Relaxed surfaces of PoS19Be20 (I-4)

Miller indices refer to the conventional cell with roughly a = 11.0 Å, c = 9.9 Å. A slab's termination, or an adsorbate's site, needn't be the most stable one. Unless it was free, the lattice is the bulk crystal's, which may come from another functional.

A (310) slab (60 Be, 3 Po and 57 S atoms), relaxed in r2SCAN with the first 40 atoms held:
120
Lattice="9.8375 0 0 -4.9188 17.3899 0 0 0 23.2547" pbc="T T F"
S -0.009 6.951 10.648
S 4.913 13.959 10.642
S 0.006 17.357 10.628
S 0.009 0.028 10.67
Be 3.72 1.711 10.695
Be 8.639 1.767 10.656
S 0.006 3.511 10.722
S 4.928 3.45 10.68
Be -1.242 5.234 10.671
Be 3.718 5.192 10.699
S 4.913 6.909 10.709
Be 3.526 8.482 10.678
Be -1.218 8.697 10.67
S 0 10.434 10.675
Po 4.919 10.434 10.675
Be -1.218 12.17 10.68
Be 3.526 12.385 10.672
S -0.009 13.917 10.703
Be -1.242 15.634 10.679
Be 3.718 15.676 10.651
Be 1.393 17.387 12.202
Be 1.218 0.005 12.417
S 2.407 1.774 12.391
S 7.437 1.766 12.377
Be 1.201 3.502 12.439
Be 6.16 3.474 12.397
S 2.459 5.217 12.414
S 7.378 5.217 12.414
Be 1.201 6.932 12.389
Be 6.16 6.96 12.432
S 2.407 8.66 12.437
Be 1.218 10.429 12.412
S -2.407 12.196 12.449
S 2.401 12.21 12.442
Be -3.72 13.892 12.386
Be 1.199 13.931 12.443
S -2.518 15.614 12.387
S 2.512 15.628 12.379
S -2.401 8.668 12.451
Be 6.312 10.437 12.627
Po 0.117 3.461 6.606
S 4.907 10.411 7.033
S 4.933 0.028 7.137
S 0.042 7.032 7.116
S 0.057 10.486 7.145
S 0.044 13.979 7.131
S 4.939 3.484 7.177
S 4.94 6.95 7.192
S 4.947 13.846 7.161
S -4.879 17.256 7.179
Be 8.831 1.537 7.535
Be -1.023 5.385 7.522
Be 3.99 1.753 7.632
Be 3.996 5.214 7.646
Be -0.874 8.748 7.594
Be 3.995 8.69 7.621
Be 3.989 12.128 7.62
Be -0.864 12.238 7.586
Be 3.996 15.556 7.636
Be -0.926 15.686 7.608
Be 6.271 10.438 8.633
Be 6.125 -0.001 8.86
S 7.368 1.723 8.944
Be 6.147 3.473 8.883
Be 1.191 6.943 8.861
Be 6.129 6.959 8.912
S -2.432 8.688 8.899
S 2.395 8.663 8.917
Be 1.206 10.445 8.9
S -2.418 12.194 8.894
S 2.387 12.211 8.918
Be -3.69 13.897 8.874
Be 1.185 13.943 8.885
S -2.47 15.643 8.95
S 2.433 15.65 8.945
Be -3.698 17.372 8.91
S 2.45 1.725 8.979
Be 1.258 3.477 8.959
S 2.449 5.219 8.977
S 7.359 5.231 8.951
S 9.821 0.001 14.121
S -0.029 3.507 14.133
S -0.012 6.931 14.14
S 4.906 6.98 14.147
S 4.894 13.875 14.098
Be 8.63 1.756 14.181
Be 3.504 1.947 14.224
S 4.904 3.535 14.154
Be -1.257 5.226 14.191
Be 3.679 5.255 14.196
Be -1.208 8.663 14.216
Be 3.675 8.694 14.202
S -0.01 10.413 14.151
S 4.909 10.428 14.226
Be -1.212 12.156 14.231
Be 3.667 12.162 14.193
S -0.016 13.882 14.205
Be -1.426 15.456 14.235
Be 3.716 15.631 14.173
Po 4.926 0.003 14.275
Be 1.505 0.004 15.486
Be 1.472 3.527 15.511
Be 6.48 3.485 15.488
Be 1.542 6.955 15.465
Be 6.462 6.967 15.477
Be 1.545 10.423 15.474
Be 6.464 10.417 15.538
Be -3.455 13.86 15.497
Be 1.581 13.913 15.511
Be 6.779 -0.002 15.758
S 2.486 5.232 15.929
S 7.404 5.232 15.925
S -2.409 8.681 15.942
S 2.483 8.689 15.928
S -2.436 12.161 15.944
S 2.495 12.155 15.933
S 2.364 1.793 15.982
S 7.579 1.83 15.995
S -2.573 15.599 15.983
S 2.683 15.566 16

A (101) slab (40 Be, 2 Po and 38 S atoms), relaxed in r2SCAN with the first 33 atoms held:
80
Lattice="9.202 0 0 -2.6292 8.8183 0 0 0 28.7764" pbc="T T F"
Be -0.683 5.328 11.562
S 6.549 6.087 11.758
Be 1.306 2.415 11.959
S -0.655 3.282 12.066
Be 0.652 8.412 12.253
S 1.341 0.351 12.447
Be 2.617 5.554 12.694
S 0.658 6.369 12.846
Be 4.595 2.743 13.018
S 2.62 3.5 13.216
Be 3.774 8.594 13.231
S 4.542 0.679 13.547
Be 5.885 5.913 13.762
S 3.898 6.628 13.953
Be 7.883 3.293 14.05
S 5.878 3.882 14.294
Be 0.904 0.092 14.482
Po 7.888 0.98 14.679
Be 0.044 6.18 14.874
S -1.926 6.909 15.058
Be 1.99 3.32 15.226
S 0.04 4.154 15.397
Be 3.986 0.5 15.612
S 2.042 1.269 15.805
Be 3.281 6.468 15.983
S 1.334 7.271 16.155
Be 5.262 3.645 16.321
S 3.287 4.409 16.512
S 5.239 1.603 16.92
Be 7.158 0.757 16.952
Be 6.584 6.757 17.068
S 4.594 7.502 17.307
Be -0.659 3.909 17.384
Po 2.287 4.778 6.765
Be 4.388 3.963 7.498
S 4.638 1.974 7.68
S 3.952 8.036 7.945
Be 6.442 1.211 8.027
Be 5.719 7.26 8.332
S 5.902 5.206 8.379
Be 7.737 4.427 8.712
S 7.949 2.402 8.751
Be 0.6 1.599 9.02
S -1.929 8.371 9.059
Be 2.016 4.697 9.227
Be -0.107 7.533 9.398
S 0.006 5.522 9.528
Be 3.976 1.854 9.661
S 2.011 2.656 9.938
Be 3.314 7.776 9.955
S 1.358 8.616 10.216
Be 5.212 4.994 10.538
S 3.27 5.76 10.589
Be 7.2 2.158 10.945
S 5.258 2.936 10.98
S 7.192 0.069 11.26
Be 6.509 8.13 11.346
S 6.583 4.701 17.545
Be 1.269 1.069 17.829
S 8.546 1.882 17.998
Be 0.593 7.052 18.17
S -1.332 7.845 18.32
Be 2.654 4.262 18.627
S 0.649 5.004 18.661
Be 4.618 1.467 18.961
S 2.593 2.166 19.072
Be 4.066 7.224 19.422
S 1.989 8.13 19.364
Be 5.825 4.465 19.784
S 3.899 5.246 19.884
Be 7.77 1.615 20.149
S 5.858 2.427 20.223
Be -0.418 4.514 20.395
Be -2.109 7.575 20.413
S 5.225 8.405 20.592
Be 1.515 1.751 20.796
Be 0.795 8.453 20.831
S 7.192 5.574 20.921
S -0.094 2.77 21.331
S -0.803 8.793 21.759

A (111) slab (80 Be, 4 Po and 76 S atoms), relaxed in r2SCAN with the first 60 atoms held:
160
Lattice="14.756 0 0 6.5585 13.2185 0 0 0 26.3945" pbc="T T F"
S 14.751 6.36 11.021
Be 15.208 8.401 11.069
Be 17.598 10.894 11.12
Be 6.954 4.333 11.167
S 6.549 2.258 11.295
S 17.253 8.809 11.302
Be 13.266 0.106 11.383
Be 9.438 6.762 11.422
S 9.045 4.669 11.521
S 19.616 11.241 11.583
Be 16.046 2.853 11.71
Be 11.876 9.195 11.738
Po 0.82 0.508 11.887
S 11.477 7.117 11.887
Be 3.685 5.069 12.012
Be 14.351 11.632 12.058
S 3.322 3 12.188
Be 10.216 0.831 12.337
Be 6.155 7.494 12.346
S 13.917 9.555 12.264
S 5.693 5.421 12.479
S 16.393 11.97 12.49
Be 12.752 3.297 12.644
Be 8.603 9.947 12.617
S 12.231 1.222 12.818
S 8.209 7.889 12.76
Be 11.076 12.344 12.938
Be 15.157 5.753 12.999
S 14.772 3.703 13.144
S 10.642 10.28 13.084
Be 6.947 1.576 13.256
Be 17.668 8.173 13.251
Be 9.584 3.891 13.387
S 17.215 6.101 13.412
S 13.116 12.71 13.412
Be 5.323 10.622 13.577
S 9.009 1.894 13.674
S 4.945 8.538 13.729
Be 11.892 6.466 13.862
S 11.544 4.36 13.992
S 7.373 10.936 14.072
Be 7.83 12.977 14.119
Be 3.661 2.251 14.17
Be 14.332 8.908 14.218
S 13.927 6.833 14.346
S 3.316 0.166 14.352
Be 5.888 4.682 14.433
Be 16.816 11.337 14.472
S 5.679 2.598 14.633
S 16.423 9.245 14.571
Be 12.695 0.552 14.788
Be 8.668 7.428 14.76
Po 8.198 5.084 14.937
S 18.855 11.693 14.937
Be 15.171 2.989 15.108
Be 11.063 9.645 15.063
S 10.7 7.576 15.238
S 14.737 0.912 15.314
Be 2.838 5.407 15.387
Be 13.533 12.069 15.397
S 13.248 3.553 7.203
S 9.229 10.096 7.194
Po 14.408 9.655 7.275
Be 9.657 11.946 7.521
Be 13.699 5.385 7.567
S 15.632 6.035 7.583
S 11.575 12.617 7.562
Be 16.144 7.952 7.667
S 7.39 1.815 7.912
S 18.086 8.439 7.897
Be 5.454 1.291 7.969
S 9.827 4.19 8.117
Be 18.566 10.357 8.228
S 5.739 10.85 8.172
S 1.634 0.09 8.325
Be 7.899 3.721 8.262
Be 10.272 6.082 8.509
S 12.252 6.684 8.492
Be 12.515 8.709 8.523
Be 20.94 12.756 8.525
Be 2.057 2.024 8.841
S 4.051 2.562 8.787
Be 15.164 11.31 8.861
Be 13.475 3.035 9.1
Be 4.538 4.498 9.149
S 6.508 5.015 9.07
Be 9.414 9.575 9.102
S 17.173 11.621 9.077
S 13.05 0.861 9.332
Be 11.122 0.361 9.379
Be 7.055 6.96 9.426
S 9.015 7.42 9.385
Be 15.973 5.386 9.513
Be 11.925 11.946 9.521
S 15.564 3.333 9.716
Be 18.457 7.79 9.847
S 11.476 9.873 9.778
Be 7.772 1.2 9.897
S 3.248 5.733 10.025
Be 10.275 3.646 10.128
S 13.941 12.326 10.074
Be 6.166 10.267 10.167
S 9.817 1.547 10.337
S 5.734 8.161 10.337
Be 8.753 12.524 10.338
S 12.305 3.965 10.629
Be 12.688 6.03 10.586
S 8.222 10.533 10.572
Be 4.513 1.86 10.92
S 10.724 12.998 10.901
S 2.458 3.329 15.499
S 13.142 9.985 15.553
Be 9.451 1.225 15.698
Be 5.375 7.82 15.722
S 4.846 5.793 15.836
S 15.59 12.38 15.858
S 11.462 1.651 16.119
Be 11.835 3.751 16.103
Be 7.727 10.364 16.145
S 7.379 8.284 16.167
S 13.915 4.07 16.417
Be 14.266 6.159 16.378
S 9.825 10.692 16.421
Be 10.211 12.786 16.43
Be 16.872 8.534 16.502
Be 6.035 2.071 16.681
S 16.359 6.464 16.661
S 12.311 13.128 16.769
S 18.906 8.975 16.931
S 8.182 2.357 17.033
Be 19.338 11.125 17.024
Be 8.701 4.483 17.344
Be 0.483 0.2 17.406
Be 11.104 6.758 17.372
S 10.72 4.719 17.525
S 6.571 11.385 17.456
Be 2.934 2.603 17.635
Be 13.403 9.107 17.627
S 2.501 0.581 17.736
S 13.099 7.119 17.727
Be 12.282 0.754 17.815
Be 5.332 5.139 17.907
Be 8.103 7.292 17.86
Be 16.178 11.802 17.938
S 4.936 3.081 18.036
Be 14.667 3.125 18.091
Be 10.517 9.697 18.078
S 18.129 12.19 18.344
Be 8.052 1.077 18.448
Be 17.047 5.487 18.381
Be 12.97 12.058 18.412
S 7.33 5.543 18.465
Be 18.121 8.015 18.499
S 9.846 7.898 18.632
Po 15.838 9.388 18.647
S 13.971 1.348 18.669
S 16.395 3.698 18.908
S 12.253 10.276 18.926
S 3.931 6.27 19.217
S 14.697 12.659 19.357
